Relaxed crystal structures

Rb2HgPtF6 (Fm-3m), relaxed in r2SCAN:
{"group": "Fm-3m", "cell": {"a": 9.364}, "sites": [["Rb", "8c", 0.25, 0.25, 0.25], ["Hg", "4b", 0.5, 0.5, 0.5], ["Pt", "4a", 0, 0, 0], ["F", "24e", 0.2092, 0, 0]]}
